Relaxed surfaces of Ba2PCl (R-3m)

Miller indices refer to the conventional cell with roughly a = 4.6 Å, c = 21.9 Å. A slab's termination, or an adsorbate's site, needn't be the most stable one. Unless it was free, the lattice is the bulk crystal's, which may come from another functional.

A (0001) slab (8 Ba, 4 Cl and 4 P atoms), relaxed in r2SCAN+rVV10:
16
Lattice="4.644 0 0 0 8.0436 0 0 0 30.6991" pbc="T T F"
Cl 0 0.077 8.164
Ba 2.322 6.833 9.846
Ba 0 2.565 10.01
P 0 5.353 11.557
P 2.322 1.346 11.697
Ba 2.322 4.074 13.273
Ba 0 7.991 13.337
Cl 0 2.697 15.344
Cl 2.322 6.687 15.355
Ba 2.322 1.393 17.362
Ba 0 5.31 17.426
P 0 8.038 19.002
P 2.322 4.031 19.142
Ba 2.322 6.819 20.689
Ba 0 2.551 20.853
Cl 2.322 1.264 22.535

A (10-14) slab (10 Ba, 5 Cl and 5 P atoms), relaxed in r2SCAN+rVV10:
20
Lattice="4.644 0 0 0 9.1788 0 0 0 29.0625" pbc="T T F"
Ba 0 4.742 7.997
Cl 2.322 2.291 8.058
P 2.322 6.76 8.105
Ba 0 8.937 8.127
Cl 0 4.572 11.231
Ba 2.322 7.02 11.206
P 0 9.174 11.266
Ba 2.322 2.142 11.356
Ba 0 0.206 14.422
P 2.322 2.35 14.531
Cl 2.322 6.939 14.531
Ba 0 4.493 14.64
Ba 2.322 2.557 17.707
Cl 0 0.128 17.831
P 0 4.704 17.796
Ba 2.322 6.858 17.857
Ba 0 4.941 20.936
Cl 2.322 2.408 21.005
P 2.322 7.118 20.957
Ba 0 9.136 21.066

A (10-17) slab (24 Ba, 12 Cl and 12 P atoms), relaxed in r2SCAN+rVV10:
48
Lattice="9.2879 0 0 -2.322 11.9816 0 0 0 30.8032" pbc="T T F"
Cl -0.003 6.665 8.024
Ba 2.203 4.508 8.692
Ba 7.086 4.507 8.695
P 4.637 2.489 9.231
P 0.005 2.418 9.342
Ba 2.348 0.477 9.73
Ba 6.94 0.497 9.743
Cl 2.356 10.211 10.476
Cl 6.927 10.203 10.454
Ba -0.003 7.799 11.016
Ba 4.645 7.853 11.22
P 2.331 5.709 11.612
P 6.955 5.704 11.614
Ba 4.641 3.621 12.136
Ba 0.002 3.619 12.22
Cl 2.335 1.256 12.886
Cl 6.953 1.26 12.893
Ba 2.316 10.94 13.691
Ba 6.972 10.935 13.654
P -0.002 8.832 14.108
P 4.646 8.825 14.161
Ba 2.3 6.744 14.601
Ba 6.988 6.743 14.604
Cl 0.002 4.422 15.421
Cl 4.642 4.41 15.382
Ba 2.344 2.088 16.202
Ba 6.944 2.088 16.199
P -0.002 0.007 16.643
P 4.646 0 16.695
Ba 0.006 9.874 17.112
Ba 4.637 9.878 17.15
Cl 2.309 7.576 17.917
Cl 6.979 7.572 17.91
Ba 4.642 5.212 18.583
Ba 0.003 5.211 18.668
P 2.313 3.123 19.191
P 6.977 3.128 19.19
Ba -0.001 0.978 19.583
Ba 4.647 1.033 19.787
Cl -0.034 10.603 20.327
Cl 4.683 10.61 20.35
Ba 6.992 8.335 21.061
Ba 2.296 8.355 21.074
P 4.639 6.414 21.461
P 0.007 6.343 21.572
Ba 2.441 4.324 22.111
Ba 6.846 4.325 22.109
Cl 4.647 2.167 22.779

A (1 0 -1 10) slab (14 Ba, 7 Cl and 7 P atoms), relaxed in r2SCAN+rVV10:
28
Lattice="4.644 0 0 0 15.3367 0 0 0 29.166" pbc="T T F"
Ba 0 7.804 8.012
P 2.322 5.959 8.852
Cl 0 13.648 8.917
Ba 0 4.062 9.689
Ba 2.322 11.756 9.814
P 0 9.554 10.546
Cl 2.322 2.051 10.753
Ba 2.322 7.654 11.54
Ba 0 15.103 11.724
Cl 0 5.439 12.608
P 2.322 13.073 12.635
Ba 0 11.122 13.389
Ba 2.322 3.256 13.799
P 0 1.275 14.583
Cl 2.322 8.943 14.583
Ba 2.322 14.631 15.367
Ba 0 6.764 15.777
P 2.322 4.813 16.531
Cl 0 12.447 16.558
Ba 0 2.783 17.442
Ba 2.322 10.232 17.626
Cl 2.322 0.499 18.413
P 0 8.332 18.62
Ba 2.322 6.13 19.352
Ba 0 13.824 19.477
Cl 0 4.238 20.249
P 2.322 11.927 20.314
Ba 0 10.082 21.154

A (0001) slab (12 Ba, 6 Cl and 6 P atoms), relaxed in r2SCAN+rVV10 with the first 10 atoms held:
24
Lattice="4.644 0 0 0 8.0436 0 0 0 38.1486" pbc="T T F"
Cl 0 2.681 15.35
Cl 2.322 6.703 15.35
Ba 2.322 1.341 17.388
Ba 0 5.362 17.388
P 0 0 19.074
P 2.322 4.022 19.074
Ba 0 2.681 20.76
Ba 2.322 6.703 20.76
Cl 2.322 1.341 22.799
Cl 0 5.362 22.799
Cl 0 0.071 8.175
Ba 2.322 6.828 9.854
Ba 0 2.572 10.007
P 0 5.349 11.566
P 2.322 1.35 11.689
Ba 2.322 4.064 13.285
Ba 0 8.003 13.327
Ba 0 0.041 24.821
Ba 2.322 3.979 24.864
P 2.322 6.694 26.46
P 0 2.694 26.583
Ba 0 5.472 28.142
Ba 2.322 1.215 28.294
Cl 0 7.973 29.974

A (10-14) slab (14 Ba, 7 Cl and 7 P atoms), relaxed in r2SCAN+rVV10 with the first 6 atoms held:
28
Lattice="4.644 0 0 0 9.1788 0 0 0 35.5907" pbc="T T F"
Ba 0 4.501 14.634
Ba 2.322 2.548 17.692
Cl 0 0.11 17.795
P 0 4.699 17.795
Ba 2.322 6.851 17.898
Ba 0 4.897 20.956
Ba 0 4.739 7.985
Cl 2.322 2.286 8.055
P 2.322 6.754 8.1
Ba 0 8.933 8.124
Cl 0 4.567 11.224
Ba 2.322 7.015 11.203
Ba 2.322 2.139 11.35
P 0 9.168 11.262
Ba 0 0.209 14.423
P 2.322 2.358 14.527
Cl 2.322 6.945 14.554
Cl 2.322 2.453 21.037
P 2.322 7.04 21.064
Ba 0 0.01 21.167
Ba 2.322 7.259 24.241
P 0 0.23 24.328
Ba 2.322 2.383 24.388
Cl 0 4.831 24.366
Ba 0 0.466 27.466
P 2.322 2.644 27.491
Cl 2.322 7.113 27.535
Ba 0 4.66 27.606
